Relaxed structures from a DFT study of an adlayer of AlF on Al-terminated γ-TiAl(110)

They can include metastable forms and reference structures, such as a clean host or a free molecule. Learned potentials proposed many of the starting structures, and made any amorphous part.

A slab (Al61F13Ti36), relaxed in rev-vdW-DF2 with the first 48 atoms held:
110
Lattice="12.1905 0 0 -4.0635 11.2331 0 0 0 27.5" pbc="T T F"
Al 0 1.404 6
Al 4.064 1.404 6
Al 8.127 1.404 6
Al 0 4.212 6
Al 4.064 4.212 6
Al 8.127 4.212 6
Al 0 7.021 6
Al 4.064 7.021 6
Al 8.127 7.021 6
Al 0 9.829 6
Al 4.064 9.829 6
Al 8.127 9.829 6
Ti 2.032 0 7.404
Ti 6.095 0 7.404
Ti 10.159 0 7.404
Ti 2.032 2.808 7.404
Ti 6.095 2.808 7.404
Ti 10.159 2.808 7.404
Ti -2.032 5.617 7.404
Ti 2.032 5.617 7.404
Ti 6.095 5.617 7.404
Ti -2.032 8.425 7.404
Ti 2.032 8.425 7.404
Ti 6.095 8.425 7.404
Al 0 1.404 8.808
Al 4.064 1.404 8.808
Al 8.127 1.404 8.808
Al 0 4.212 8.808
Al 4.064 4.212 8.808
Al 8.127 4.212 8.808
Al 0 7.021 8.808
Al 4.064 7.021 8.808
Al 8.127 7.021 8.808
Al 0 9.829 8.808
Al 4.064 9.829 8.808
Al 8.127 9.829 8.808
Ti 2.032 0 10.212
Ti 6.095 0 10.212
Ti 10.159 0 10.212
Ti 2.032 2.808 10.212
Ti 6.095 2.808 10.212
Ti 10.159 2.808 10.212
Ti -2.032 5.617 10.212
Ti 2.032 5.617 10.212
Ti 6.095 5.617 10.212
Ti -2.032 8.425 10.212
Ti 2.032 8.425 10.212
Ti 6.095 8.425 10.212
Al -0.005 1.402 11.585
Al 4.074 1.393 11.587
Al 8.123 1.389 11.615
Al -0.002 4.217 11.586
Al 4.064 4.22 11.596
Al 8.13 4.215 11.578
Al 0.001 7.018 11.618
Al 4.061 7.034 11.576
Al 8.126 7.022 11.619
Al 0.006 9.825 11.614
Al 4.068 9.829 11.638
Al 8.118 9.833 11.616
Ti 2.05 2.798 12.982
Ti 6.09 2.791 12.985
Ti 10.147 2.834 13
Ti 2.011 5.618 13.031
Ti 6.096 5.618 12.991
Ti -2.027 8.415 13.04
Ti -2.014 11.228 12.996
Ti 10.147 0.043 13.111
Ti -2.017 5.62 13.087
Ti 2.042 8.43 13.108
Ti 6.078 8.441 13.112
Ti 2.028 11.201 13.103
Al 0.051 1.43 14.204
Al 4.05 1.372 14.249
Al 0.075 4.202 14.231
Al 8.056 4.222 14.203
Al 4.06 7.01 14.19
Al 8.096 1.408 14.298
Al 4.062 4.181 14.279
Al 8.072 7.019 14.339
Al 8.105 9.899 14.3
Al 0.022 7.033 14.396
Al -0.054 9.801 14.375
Al 4.126 9.814 14.433
Al 2.054 2.554 15.643
Al 6.05 2.724 15.644
Al 10.152 3.628 15.594
Al 6.029 5.528 15.611
Al 2.097 5.45 15.68
Al 1.954 11.154 15.727
Al 10.244 0.664 15.771
Al -2.058 6.473 15.792
Al 1.96 8.315 15.792
Al -2.047 10.798 15.762
Al 6.052 8.412 15.921
F 4.639 9.353 16.436
Al 8.855 8.619 16.476
F 2.014 1.184 16.846
F 10.102 2.28 16.773
F 1.988 3.997 16.848
F 6.183 4.126 16.846
F 5.595 6.788 16.822
Al -0.711 8.582 16.772
F 6.028 1.357 16.909
F 10.122 4.939 16.875
F 2.354 6.828 16.889
F 2.16 9.806 16.943
F 6.589 11.043 17.165
F 7.257 8.556 17.332
F -0.101 8.55 18.342

A slab (Al61F13Ti36), relaxed in rev-vdW-DF2 with the first 48 atoms held:
110
Lattice="12.1905 0 0 -4.0635 11.2331 0 0 0 27.5" pbc="T T F"
Al 0 1.404 6
Al 4.064 1.404 6
Al 8.127 1.404 6
Al 0 4.212 6
Al 4.064 4.212 6
Al 8.127 4.212 6
Al 0 7.021 6
Al 4.064 7.021 6
Al 8.127 7.021 6
Al 0 9.829 6
Al 4.064 9.829 6
Al 8.127 9.829 6
Ti 2.032 0 7.404
Ti 6.095 0 7.404
Ti 10.159 0 7.404
Ti 2.032 2.808 7.404
Ti 6.095 2.808 7.404
Ti 10.159 2.808 7.404
Ti -2.032 5.617 7.404
Ti 2.032 5.617 7.404
Ti 6.095 5.617 7.404
Ti -2.032 8.425 7.404
Ti 2.032 8.425 7.404
Ti 6.095 8.425 7.404
Al 0 1.404 8.808
Al 4.064 1.404 8.808
Al 8.127 1.404 8.808
Al 0 4.212 8.808
Al 4.064 4.212 8.808
Al 8.127 4.212 8.808
Al 0 7.021 8.808
Al 4.064 7.021 8.808
Al 8.127 7.021 8.808
Al 0 9.829 8.808
Al 4.064 9.829 8.808
Al 8.127 9.829 8.808
Ti 2.032 0 10.212
Ti 6.095 0 10.212
Ti 10.159 0 10.212
Ti 2.032 2.808 10.212
Ti 6.095 2.808 10.212
Ti 10.159 2.808 10.212
Ti -2.032 5.617 10.212
Ti 2.032 5.617 10.212
Ti 6.095 5.617 10.212
Ti -2.032 8.425 10.212
Ti 2.032 8.425 10.212
Ti 6.095 8.425 10.212
Al -0.007 1.394 11.6
Al 4.066 1.422 11.584
Al 8.128 1.417 11.57
Al -0.028 4.229 11.624
Al 4.068 4.226 11.578
Al -0.028 6.995 11.628
Al 4.069 7.003 11.581
Al -0.003 9.823 11.595
Al 4.059 9.821 11.589
Al 8.13 9.821 11.587
Al 8.161 4.235 11.674
Al 8.158 7.019 11.685
Ti 6.087 0.005 12.949
Ti 2.073 0.004 13.002
Ti 2.03 2.808 12.988
Ti 6.097 2.813 13.008
Ti 10.158 2.808 13.034
Ti 2.039 8.412 12.964
Ti 6.053 8.433 13.042
Ti 6.048 11.227 12.984
Ti 2.015 5.606 13.14
Ti 6.143 5.623 13.113
Ti -1.997 8.431 13.059
Ti 10.103 5.632 13.702
Al 8.088 1.353 14.211
Al 4.068 4.242 14.193
Al 4.04 6.997 14.202
Al 8.112 9.873 14.213
Al -0.009 1.378 14.27
Al 4.096 1.404 14.262
Al 0.053 4.146 14.268
Al 0.084 7.098 14.277
Al 0.067 9.849 14.344
Al 3.995 9.821 14.339
Al 8.027 4.063 14.455
Al 8.022 7.178 14.46
Al 10.133 0.05 15.616
Al 2.125 2.758 15.611
Al -2.03 11.172 15.631
Al 5.998 2.766 15.692
Al 10.146 2.95 15.658
Al -2.04 8.28 15.674
Al 5.987 8.444 15.706
Al 2.093 8.571 15.755
Al 2.037 11.083 15.772
Al 1.933 5.63 15.898
Al 6.013 5.611 15.887
Al 8.425 5.612 16.529
Al -1.121 5.612 16.594
F 2.049 1.354 16.844
F 9.937 1.417 16.802
F 2.448 4.073 16.843
F -2.233 9.815 16.821
F 6.181 1.406 16.899
F 5.414 4.074 16.866
F 2.521 7.092 16.858
F 5.429 7.16 16.893
F 6.153 9.892 16.862
F -1.155 3.73 17.024
F -1.178 7.484 17.042
F 0.545 5.62 17.207
F 9.688 5.598 17.861

A slab (Al63F15Ti36), relaxed in rev-vdW-DF2 with the first 48 atoms held:
114
Lattice="12.1905 0 0 -4.0635 11.2331 0 0 0 27.5" pbc="T T F"
Al 0 1.404 6
Al 4.064 1.404 6
Al 8.127 1.404 6
Al 0 4.212 6
Al 4.064 4.212 6
Al 8.127 4.212 6
Al 0 7.021 6
Al 4.064 7.021 6
Al 8.127 7.021 6
Al 0 9.829 6
Al 4.064 9.829 6
Al 8.127 9.829 6
Ti 2.032 0 7.404
Ti 6.095 0 7.404
Ti 10.159 0 7.404
Ti 2.032 2.808 7.404
Ti 6.095 2.808 7.404
Ti 10.159 2.808 7.404
Ti -2.032 5.617 7.404
Ti 2.032 5.617 7.404
Ti 6.095 5.617 7.404
Ti -2.032 8.425 7.404
Ti 2.032 8.425 7.404
Ti 6.095 8.425 7.404
Al 0 1.404 8.808
Al 4.064 1.404 8.808
Al 8.127 1.404 8.808
Al 0 4.212 8.808
Al 4.064 4.212 8.808
Al 8.127 4.212 8.808
Al 0 7.021 8.808
Al 4.064 7.021 8.808
Al 8.127 7.021 8.808
Al 0 9.829 8.808
Al 4.064 9.829 8.808
Al 8.127 9.829 8.808
Ti 2.032 0 10.212
Ti 6.095 0 10.212
Ti 10.159 0 10.212
Ti 2.032 2.808 10.212
Ti 6.095 2.808 10.212
Ti 10.159 2.808 10.212
Ti -2.032 5.617 10.212
Ti 2.032 5.617 10.212
Ti 6.095 5.617 10.212
Ti -2.032 8.425 10.212
Ti 2.032 8.425 10.212
Ti 6.095 8.425 10.212
Al 0.017 1.427 11.603
Al 8.115 1.399 11.619
Al 0.013 4.229 11.614
Al 4.065 4.205 11.63
Al 8.13 4.202 11.627
Al 0.005 6.995 11.575
Al 4.056 7.012 11.627
Al 8.128 7.001 11.585
Al 0.001 9.84 11.578
Al 4.046 9.836 11.602
Al 8.126 9.832 11.591
Al 4.061 1.42 11.662
Ti -2.045 8.421 12.908
Ti 2.022 0.022 12.97
Ti 10.163 2.787 12.997
Ti 6.126 5.612 12.979
Ti 2.031 8.447 12.988
Ti 6.082 8.429 12.995
Ti 6.124 11.214 12.97
Ti 6.049 0.033 13.088
Ti 2.063 2.824 13.128
Ti 6.097 2.784 13.101
Ti 2.027 5.635 13.169
Ti 10.149 5.61 13.194
Al -0.033 4.179 14.236
Al -0.037 7.106 14.153
Al -0.1 9.823 14.241
Al 0.009 1.359 14.309
Al 8.217 1.352 14.329
Al 8.19 4.149 14.349
Al 8.135 7.087 14.263
Al 4.074 9.838 14.281
Al 8.087 9.809 14.323
Al 4.111 4.264 14.372
Al 4.056 7.037 14.4
Al 4.008 1.341 14.633
Al -2.036 8.552 15.579
Al 10.242 2.342 15.687
Al 6.111 8.034 15.704
Al 1.901 8.987 15.676
Al 2.013 3.043 15.773
Al 6.127 3.593 15.821
Al 1.623 5.947 15.949
Al -2.271 11.083 15.898
Al 6.358 0.519 16.126
Al -1.697 5.576 16.268
Al 7.499 5.785 16.436
Al 4.878 5.821 16.729
Al 9.419 0.036 16.762
F 10.449 3.806 16.826
F 5.71 9.46 16.838
F 2.328 4.547 16.858
F 0.048 5.614 16.918
F -1.652 7.381 16.875
F 1.913 7.495 16.855
F 6.317 2.198 16.983
Al 0.071 10.57 16.963
F 1.13 2.431 17.198
F 7.757 0.075 17.418
F 8.974 5.639 17.442
F 0.761 0.029 17.492
Al -0.364 1.382 17.798
F 10.443 0.186 18.228
F 4.179 5.966 18.242
F -0.075 10.328 18.613
F -0.426 2.196 19.24

A slab (Al63F15Ti36), relaxed in rev-vdW-DF2 with the first 48 atoms held:
114
Lattice="12.1905 0 0 -4.0635 11.2331 0 0 0 27.5" pbc="T T F"
Al 0 1.404 6
Al 4.064 1.404 6
Al 8.127 1.404 6
Al 0 4.212 6
Al 4.064 4.212 6
Al 8.127 4.212 6
Al 0 7.021 6
Al 4.064 7.021 6
Al 8.127 7.021 6
Al 0 9.829 6
Al 4.064 9.829 6
Al 8.127 9.829 6
Ti 2.032 0 7.404
Ti 6.095 0 7.404
Ti 10.159 0 7.404
Ti 2.032 2.808 7.404
Ti 6.095 2.808 7.404
Ti 10.159 2.808 7.404
Ti -2.032 5.617 7.404
Ti 2.032 5.617 7.404
Ti 6.095 5.617 7.404
Ti -2.032 8.425 7.404
Ti 2.032 8.425 7.404
Ti 6.095 8.425 7.404
Al 0 1.404 8.808
Al 4.064 1.404 8.808
Al 8.127 1.404 8.808
Al 0 4.212 8.808
Al 4.064 4.212 8.808
Al 8.127 4.212 8.808
Al 0 7.021 8.808
Al 4.064 7.021 8.808
Al 8.127 7.021 8.808
Al 0 9.829 8.808
Al 4.064 9.829 8.808
Al 8.127 9.829 8.808
Ti 2.032 0 10.212
Ti 6.095 0 10.212
Ti 10.159 0 10.212
Ti 2.032 2.808 10.212
Ti 6.095 2.808 10.212
Ti 10.159 2.808 10.212
Ti -2.032 5.617 10.212
Ti 2.032 5.617 10.212
Ti 6.095 5.617 10.212
Ti -2.032 8.425 10.212
Ti 2.032 8.425 10.212
Ti 6.095 8.425 10.212
Al 0.016 1.413 11.612
Al 8.132 1.386 11.585
Al 0.013 4.249 11.583
Al 4.059 4.201 11.616
Al 8.134 4.214 11.572
Al 0.003 7.023 11.57
Al 4.059 7.012 11.63
Al 8.125 7.029 11.597
Al -0.01 9.829 11.605
Al 4.072 9.813 11.611
Al 8.106 9.852 11.624
Al 4.047 1.392 11.671
Ti 10.161 2.833 12.904
Ti 6.128 5.591 12.949
Ti 6.131 2.748 13.022
Ti 6.099 8.386 13.034
Ti -2.133 8.509 13.017
Ti 2.064 11.2 12.97
Ti 6.099 11.228 13.002
Ti 1.973 0.032 13.119
Ti 2.032 2.851 13.069
Ti 10.126 5.654 13.123
Ti 2.096 8.435 13.135
Ti 2.033 5.661 13.163
Al -0.125 7.125 14.107
Al 8.141 4.132 14.249
Al -0.055 4.27 14.188
Al 8.122 1.399 14.302
Al -0.089 1.49 14.341
Al 4.229 4.193 14.33
Al 8.166 7.039 14.298
Al 0.007 9.811 14.257
Al 4.22 9.832 14.343
Al 4.099 6.955 14.407
Al 4.068 1.436 14.478
Al 7.916 9.859 14.578
Al 2.096 3.585 15.644
Al 10.138 2.979 15.657
Al -2.075 9.276 15.743
Al 10.086 0.474 15.794
Al 6.204 3.095 15.757
Al 6.152 7.61 15.755
Al 2.093 9.607 15.849
Al 1.649 6.499 15.902
Al -1.707 6.07 16.232
Al 1.506 0.751 16.315
Al 7.54 5.412 16.412
Al -0.175 11.049 16.6
Al 4.918 5.38 16.703
F -1.366 4.282 16.765
F 2.05 4.997 16.844
F 0.008 6.416 16.843
F -1.989 7.824 16.816
F 2.082 7.975 16.84
F 1.745 2.468 17.009
F 6.512 1.939 17.18
F 6.432 8.521 17.267
F 9.015 5.767 17.395
F 6.175 10.948 17.44
Al 7.69 9.912 17.498
Al 6.47 0.205 17.705
F 0.462 0.332 17.723
F 4.72 0.257 18.22
F 4.291 5.504 18.251
F 8.336 9.237 18.876
F 7.479 0.107 19.013

A slab (Al63F15Ti36), relaxed in rev-vdW-DF2 with the first 48 atoms held:
114
Lattice="12.1905 0 0 -4.0635 11.2331 0 0 0 27.5" pbc="T T F"
Al 0 1.404 6
Al 4.064 1.404 6
Al 8.127 1.404 6
Al 0 4.212 6
Al 4.064 4.212 6
Al 8.127 4.212 6
Al 0 7.021 6
Al 4.064 7.021 6
Al 8.127 7.021 6
Al 0 9.829 6
Al 4.064 9.829 6
Al 8.127 9.829 6
Ti 2.032 0 7.404
Ti 6.095 0 7.404
Ti 10.159 0 7.404
Ti 2.032 2.808 7.404
Ti 6.095 2.808 7.404
Ti 10.159 2.808 7.404
Ti -2.032 5.617 7.404
Ti 2.032 5.617 7.404
Ti 6.095 5.617 7.404
Ti -2.032 8.425 7.404
Ti 2.032 8.425 7.404
Ti 6.095 8.425 7.404
Al 0 1.404 8.808
Al 4.064 1.404 8.808
Al 8.127 1.404 8.808
Al 0 4.212 8.808
Al 4.064 4.212 8.808
Al 8.127 4.212 8.808
Al 0 7.021 8.808
Al 4.064 7.021 8.808
Al 8.127 7.021 8.808
Al 0 9.829 8.808
Al 4.064 9.829 8.808
Al 8.127 9.829 8.808
Ti 2.032 0 10.212
Ti 6.095 0 10.212
Ti 10.159 0 10.212
Ti 2.032 2.808 10.212
Ti 6.095 2.808 10.212
Ti 10.159 2.808 10.212
Ti -2.032 5.617 10.212
Ti 2.032 5.617 10.212
Ti 6.095 5.617 10.212
Ti -2.032 8.425 10.212
Ti 2.032 8.425 10.212
Ti 6.095 8.425 10.212
Al 0.001 1.41 11.607
Al 4.075 1.406 11.638
Al 8.127 1.386 11.612
Al 0.005 4.237 11.592
Al 4.061 4.214 11.624
Al 8.129 4.215 11.604
Al 0.003 6.99 11.598
Al 4.049 7.01 11.633
Al 8.128 7.018 11.609
Al 0.006 9.824 11.57
Al 4.062 9.831 11.616
Al 8.111 9.841 11.631
Ti 10.166 2.811 12.933
Ti -2.042 8.438 12.948
Ti 2.032 0.03 12.956
Ti 6.075 0.015 13.026
Ti 2.064 2.812 12.986
Ti 6.11 5.607 12.961
Ti 2.027 8.406 13.012
Ti 6.094 8.405 13.021
Ti 6.095 2.795 13.066
Ti 10.119 5.633 13.193
Ti 6.121 11.205 13.171
Ti 2.042 5.598 13.322
Al -0.076 4.205 14.194
Al -0.076 7.096 14.193
Al -0.074 9.854 14.222
Al 0.014 1.433 14.336
Al 8.19 1.446 14.273
Al 8.144 4.173 14.323
Al 8.153 7.087 14.335
Al 4.076 9.797 14.267
Al 4.18 4.23 14.416
Al 4.058 7.006 14.386
Al 8.123 9.851 14.399
Al 4.109 1.391 14.589
Al 2.02 3.209 15.517
Al 10.267 2.602 15.609
Al -1.977 8.765 15.654
Al 1.942 9.182 15.659
Al 1.964 0.091 15.76
Al 6.066 7.696 15.779
Al 6.161 3.399 15.86
Al 1.705 6.146 16.073
Al 5.888 10.908 16.17
Al 6.837 0.394 16.264
Al -1.64 5.776 16.328
Al 7.482 5.612 16.525
F 10.524 4.018 16.818
F 5.912 9.158 16.843
F -1.646 7.552 16.941
F 1.864 7.81 16.86
Al 0.204 10.843 16.85
Al 4.707 5.527 16.952
F 0.134 5.81 16.999
F 6.506 2.028 17.072
F 1.276 3.097 17.102
F 8.4 0.064 17.185
F 2.872 5.518 17.312
F 1.29 0.618 17.401
Al -0.179 1.65 17.503
F 8.998 5.76 17.467
F 11.012 0.077 17.575
F 0.17 10.81 18.524
F 5.195 5.569 18.566
F -0.472 2.271 19.01

A slab (Al64F16Ti36), relaxed in rev-vdW-DF2 with the first 48 atoms held:
116
Lattice="12.1905 0 0 -4.0635 11.2331 0 0 0 27.5" pbc="T T F"
Al 0 1.404 6
Al 4.064 1.404 6
Al 8.127 1.404 6
Al 0 4.212 6
Al 4.064 4.212 6
Al 8.127 4.212 6
Al 0 7.021 6
Al 4.064 7.021 6
Al 8.127 7.021 6
Al 0 9.829 6
Al 4.064 9.829 6
Al 8.127 9.829 6
Ti 2.032 0 7.404
Ti 6.095 0 7.404
Ti 10.159 0 7.404
Ti 2.032 2.808 7.404
Ti 6.095 2.808 7.404
Ti 10.159 2.808 7.404
Ti -2.032 5.617 7.404
Ti 2.032 5.617 7.404
Ti 6.095 5.617 7.404
Ti -2.032 8.425 7.404
Ti 2.032 8.425 7.404
Ti 6.095 8.425 7.404
Al 0 1.404 8.808
Al 4.064 1.404 8.808
Al 8.127 1.404 8.808
Al 0 4.212 8.808
Al 4.064 4.212 8.808
Al 8.127 4.212 8.808
Al 0 7.021 8.808
Al 4.064 7.021 8.808
Al 8.127 7.021 8.808
Al 0 9.829 8.808
Al 4.064 9.829 8.808
Al 8.127 9.829 8.808
Ti 2.032 0 10.212
Ti 6.095 0 10.212
Ti 10.159 0 10.212
Ti 2.032 2.808 10.212
Ti 6.095 2.808 10.212
Ti 10.159 2.808 10.212
Ti -2.032 5.617 10.212
Ti 2.032 5.617 10.212
Ti 6.095 5.617 10.212
Ti -2.032 8.425 10.212
Ti 2.032 8.425 10.212
Ti 6.095 8.425 10.212
Al -0.002 1.416 11.609
Al 4.07 1.403 11.6
Al 8.118 1.382 11.612
Al 0.003 4.242 11.608
Al 4.053 4.215 11.622
Al 8.132 4.227 11.596
Al 0.002 6.997 11.613
Al 4.051 7.012 11.617
Al 8.137 7.012 11.606
Al 0.001 9.834 11.626
Al 4.065 9.83 11.637
Al 8.128 9.838 11.594
Ti 10.13 2.805 12.938
Ti 2.011 0.02 13.022
Ti 10.157 0.005 13.02
Ti 2.03 2.795 13.009
Ti 6.124 2.809 12.982
Ti 6.094 5.617 12.977
Ti -2.03 8.444 12.993
Ti 2.018 8.435 13.001
Ti 6.128 8.427 12.995
Ti 2.038 11.213 13.077
Ti -2.032 5.619 13.201
Ti 2.035 5.608 13.254
Al 4.147 1.432 14.244
Al -0.026 4.186 14.244
Al -0.085 1.395 14.327
Al 4.06 4.181 14.341
Al 8.161 4.157 14.297
Al -0.014 7.058 14.251
Al 4.074 7.074 14.32
Al 8.168 7.064 14.291
Al 8.081 9.846 14.305
Al 8.077 1.39 14.362
Al 4.184 9.814 14.418
Al -0.045 9.857 14.444
Al 2.007 2.532 15.572
Al 10.085 2.598 15.624
Al 2.099 8.627 15.637
Al 6.123 3.456 15.701
Al 6.154 7.845 15.709
Al -2.111 8.762 15.67
Al 1.886 11.222 15.999
Al 10.253 0.036 16.124
Al 1.743 5.589 16.335
Al -1.588 5.616 16.361
Al 7.528 5.623 16.432
Al 4.822 5.663 16.489
F 1.762 3.758 16.85
F -1.494 7.414 16.792
F 2.277 1.291 16.863
F 10.557 3.824 16.875
F 1.704 7.388 16.889
Al -1.095 10.854 16.963
F 6.758 8.811 17.106
F 6.414 2.395 17.159
F 0.086 5.551 17.171
Al 3.918 10.047 17.194
Al 8.096 1.451 17.282
F 4.588 0.203 17.436
F 3.286 5.59 17.446
F 9.044 5.68 17.421
F 7.53 11.09 17.523
Al 8.492 9.588 17.729
F -2.117 10.554 18.386
F 4.046 8.973 18.479
F 8.571 2.158 18.722
F 8.413 8.638 19.091

A slab (Al64F16Ti36), relaxed in rev-vdW-DF2 with the first 48 atoms held:
116
Lattice="12.1905 0 0 -4.0635 11.2331 0 0 0 27.5" pbc="T T F"
Al 0 1.404 6
Al 4.064 1.404 6
Al 8.127 1.404 6
Al 0 4.212 6
Al 4.064 4.212 6
Al 8.127 4.212 6
Al 0 7.021 6
Al 4.064 7.021 6
Al 8.127 7.021 6
Al 0 9.829 6
Al 4.064 9.829 6
Al 8.127 9.829 6
Ti 2.032 0 7.404
Ti 6.095 0 7.404
Ti 10.159 0 7.404
Ti 2.032 2.808 7.404
Ti 6.095 2.808 7.404
Ti 10.159 2.808 7.404
Ti -2.032 5.617 7.404
Ti 2.032 5.617 7.404
Ti 6.095 5.617 7.404
Ti -2.032 8.425 7.404
Ti 2.032 8.425 7.404
Ti 6.095 8.425 7.404
Al 0 1.404 8.808
Al 4.064 1.404 8.808
Al 8.127 1.404 8.808
Al 0 4.212 8.808
Al 4.064 4.212 8.808
Al 8.127 4.212 8.808
Al 0 7.021 8.808
Al 4.064 7.021 8.808
Al 8.127 7.021 8.808
Al 0 9.829 8.808
Al 4.064 9.829 8.808
Al 8.127 9.829 8.808
Ti 2.032 0 10.212
Ti 6.095 0 10.212
Ti 10.159 0 10.212
Ti 2.032 2.808 10.212
Ti 6.095 2.808 10.212
Ti 10.159 2.808 10.212
Ti -2.032 5.617 10.212
Ti 2.032 5.617 10.212
Ti 6.095 5.617 10.212
Ti -2.032 8.425 10.212
Ti 2.032 8.425 10.212
Ti 6.095 8.425 10.212
Al 0.002 1.398 11.62
Al 4.055 1.394 11.597
Al 8.121 1.383 11.611
Al 0.008 4.233 11.585
Al 4.058 4.221 11.609
Al 8.13 4.228 11.585
Al 0.002 6.99 11.616
Al 4.068 7.017 11.621
Al 8.129 7.019 11.612
Al -0.012 9.815 11.613
Al 4.079 9.822 11.635
Al 8.12 9.852 11.626
Ti 10.13 2.805 12.917
Ti 2.051 2.813 12.986
Ti 6.091 2.788 12.959
Ti 6.101 5.61 12.974
Ti -2.06 8.418 12.975
Ti 2.052 8.428 13.015
Ti 6.114 8.427 13.041
Ti 2.043 11.191 12.988
Ti 2.043 0.013 13.109
Ti 10.107 0.024 13.125
Ti 2.061 5.626 13.227
Ti 10.148 5.607 13.215
Al -0.001 4.199 14.193
Al 0.008 7.041 14.248
Al -0.014 1.401 14.295
Al 4.136 1.417 14.261
Al 8.113 4.127 14.265
Al 4.116 4.177 14.323
Al 8.163 7.024 14.325
Al 4.068 7.053 14.343
Al -0.02 9.817 14.348
Al 8.09 9.854 14.329
Al 8 1.415 14.406
Al 4.196 9.812 14.466
Al 10.204 2.796 15.564
Al 1.999 2.873 15.571
Al -2.084 8.712 15.621
Al 2.058 9.077 15.644
Al 6.098 3.146 15.739
Al 6.165 7.704 15.781
Al 2.349 0.007 16.026
Al 10.184 0.18 15.975
Al 1.799 5.904 16.314
Al -1.556 5.749 16.384
Al 7.51 5.396 16.453
Al 4.836 5.525 16.494
Al 5.327 0.116 16.839
F 1.788 1.563 16.844
F -1.354 3.979 16.844
F 1.841 7.702 16.825
F 1.737 4.075 16.854
F -1.706 7.514 16.942
F 5.417 1.937 17.039
Al 8.422 1.732 17.145
F 0.141 5.922 17.147
F 6.875 8.543 17.292
Al 3.827 10.332 17.34
F 3.647 0.03 17.443
F 9.04 5.584 17.411
F 3.317 5.804 17.448
F 7.33 11.073 17.405
Al 8.332 9.605 17.49
F 2.267 11.003 18.299
F 4.318 9.114 18.384
F 8.122 2.607 18.548
F -3.316 9.39 19.04

A slab (Al64F16Ti36), relaxed in rev-vdW-DF2 with the first 48 atoms held:
116
Lattice="12.1905 0 0 -4.0635 11.2331 0 0 0 27.5" pbc="T T F"
Al 0 1.404 6
Al 4.064 1.404 6
Al 8.127 1.404 6
Al 0 4.212 6
Al 4.064 4.212 6
Al 8.127 4.212 6
Al 0 7.021 6
Al 4.064 7.021 6
Al 8.127 7.021 6
Al 0 9.829 6
Al 4.064 9.829 6
Al 8.127 9.829 6
Ti 2.032 0 7.404
Ti 6.095 0 7.404
Ti 10.159 0 7.404
Ti 2.032 2.808 7.404
Ti 6.095 2.808 7.404
Ti 10.159 2.808 7.404
Ti -2.032 5.617 7.404
Ti 2.032 5.617 7.404
Ti 6.095 5.617 7.404
Ti -2.032 8.425 7.404
Ti 2.032 8.425 7.404
Ti 6.095 8.425 7.404
Al 0 1.404 8.808
Al 4.064 1.404 8.808
Al 8.127 1.404 8.808
Al 0 4.212 8.808
Al 4.064 4.212 8.808
Al 8.127 4.212 8.808
Al 0 7.021 8.808
Al 4.064 7.021 8.808
Al 8.127 7.021 8.808
Al 0 9.829 8.808
Al 4.064 9.829 8.808
Al 8.127 9.829 8.808
Ti 2.032 0 10.212
Ti 6.095 0 10.212
Ti 10.159 0 10.212
Ti 2.032 2.808 10.212
Ti 6.095 2.808 10.212
Ti 10.159 2.808 10.212
Ti -2.032 5.617 10.212
Ti 2.032 5.617 10.212
Ti 6.095 5.617 10.212
Ti -2.032 8.425 10.212
Ti 2.032 8.425 10.212
Ti 6.095 8.425 10.212
Al 0.01 1.393 11.595
Al 4.066 1.394 11.644
Al 8.12 1.397 11.614
Al 0.002 4.239 11.595
Al 4.056 4.219 11.602
Al 8.128 4.227 11.601
Al 0.006 6.994 11.615
Al 4.051 7.01 11.603
Al 8.134 7.018 11.61
Al 0.003 9.838 11.617
Al 4.061 9.837 11.625
Al 8.133 9.84 11.628
Ti 10.15 2.824 12.903
Ti 2.019 2.8 12.97
Ti 6.103 2.801 13
Ti 6.096 5.617 12.97
Ti -2.01 8.424 12.971
Ti 2.036 8.432 12.971
Ti 6.072 8.423 13.004
Ti 6.075 11.223 13.031
Ti 2.047 0.006 13.1
Ti 6.119 0.012 13.079
Ti 2.025 5.595 13.206
Ti 10.151 5.629 13.22
Al -0.022 4.17 14.221
Al -0.051 1.398 14.269
Al 4.04 4.162 14.297
Al 8.152 4.177 14.306
Al 0.015 7.03 14.259
Al 4.029 7.048 14.294
Al 8.14 7.066 14.312
Al 8.047 9.799 14.337
Al 8.153 1.414 14.355
Al 0.034 9.819 14.383
Al 4.115 1.432 14.457
Al 4.139 9.841 14.453
Al 2.014 2.617 15.602
Al 10.19 2.649 15.59
Al 2.094 8.554 15.616
Al -2.039 8.695 15.605
Al 6.103 3.435 15.675
Al 6.059 7.797 15.695
Al 2.087 11.149 15.811
Al 10.457 0.239 16.216
Al 4.689 5.587 16.433
Al -1.749 5.661 16.36
Al 1.623 5.658 16.386
Al -2.769 11.013 16.363
Al 7.384 5.628 16.461
F 1.573 3.88 16.818
F 10.464 3.876 16.895
F -1.817 7.449 16.89
F 1.69 7.417 16.947
F 1.566 1.456 17.001
F 5.923 2.417 17.195
F -0.07 5.696 17.152
F 5.621 8.725 17.177
Al -0.155 10.19 17.197
Al 4.266 1.589 17.303
F 7.848 10.954 17.29
F 7.027 0.115 17.412
F 3.201 5.586 17.446
F 8.876 5.628 17.471
Al 4.088 9.847 17.459
F 5.383 11.079 17.684
F 3.619 2.555 18.505
F -0.047 9.2 18.541
F 3.563 9.09 18.838
